Relaxed crystal structures

CsTiBO4 (Imm2), relaxed in r2SCAN:
{"group": "Imm2", "cell": {"a": 5.391, "b": 8.893, "c": 8.903}, "sites": [["Cs", "2a", 0, 0, 0], ["Cs", "2b", 0, 0.5, 0.1132], ["Ti", "4d", 0, 0.1964, 0.3965], ["B", "4d", 0, 0.3447, 0.7219], ["O", "2a", 0, 0, 0.4583], ["O", "2b", 0, 0.5, 0.7624], ["O", "4d", 0, 0.3178, 0.5579], ["O", "8e", 0.2244, 0.2679, 0.7871]]}

RbTiO(BO3) (P3), relaxed in r2SCAN:
{"group": "P3", "cell": {"a": 5.371, "c": 3.952}, "sites": [["Rb", "1c", "2/3", "1/3", 0.51], ["Ti", "1a", 0, 0, 0.0471], ["B", "1b", "1/3", "2/3", -0.0027], ["O", "1a", 0, 0, 0.487], ["O", "3d", 0.2868, 0.3913, -0.0045]]}

BaBeTiO4 (P3), relaxed in r2SCAN:
{"group": "P3", "cell": {"a": 5.254, "c": 4.073}, "sites": [["Ba", "1c", "2/3", "1/3", 0.51], ["Ti", "1a", 0, 0, 0.0471], ["Be", "1b", "1/3", "2/3", -0.0006], ["O", "1a", 0, 0, 0.4895], ["O", "3d", 0.3321, 0.3733, 0]]}

NaTiO(BO3) (P-6c2), relaxed in r2SCAN:
{"group": "P-6c2", "cell": {"a": 4.976, "c": 7.474}, "sites": [["Na", "2a", 0, 0, 0], ["Ti", "2d", "1/3", "2/3", 0.25], ["B", "2f", "2/3", "1/3", 0.25], ["O", "2c", "1/3", "2/3", 0], ["O", "6k", 0.3773, 0.0738, 0.25]]}

KTiO(BO3) (P3c1), relaxed in r2SCAN:
{"group": "P3c1", "cell": {"a": 5.221, "c": 7.751}, "sites": [["K", "2c", "2/3", "1/3", 0.254], ["Ti", "2a", 0, 0, 0.0191], ["B", "2b", "1/3", "2/3", -0.0001], ["O", "2a", 0, 0, 0.2468], ["O", "6d", 0.3183, 0.3967, -0.0005]]}

LiTiO(BO3) (P3c1), relaxed in r2SCAN:
{"group": "P3c1", "cell": {"a": 4.969, "c": 7.525}, "sites": [["Li", "2c", "2/3", "1/3", 0.177], ["Ti", "2a", 0, 0, 1.0324], ["B", "2b", "1/3", "2/3", 0.0555], ["O", "2a", 0, 0, 0.2992], ["O", "6d", 0.3652, 0.408, 0.0555]]}

AgTiO(BO3) (P-6), relaxed in r2SCAN:
{"group": "P-6", "cell": {"a": 5.045, "c": 3.741}, "sites": [["Ag", "1a", 0, 0, 0], ["Ti", "1d", "1/3", "2/3", 0.5], ["B", "1f", "2/3", "1/3", 0.5], ["O", "1c", "1/3", "2/3", 0], ["O", "3k", 0.3859, 0.0714, 0.5]]}

AgTiO(BO3) (P63), relaxed in r2SCAN:
{"group": "P6_3", "cell": {"a": 5.274, "c": 7.603}, "sites": [["Ag", "2b", "1/3", "2/3", 0.65], ["Ti", "2a", 0, 0, 0.9733], ["B", "2b", "1/3", "2/3", -0.001], ["O", "2a", 0, 0, 0.2431], ["O", "6c", 0.3129, 0.3972, -0.0031]]}
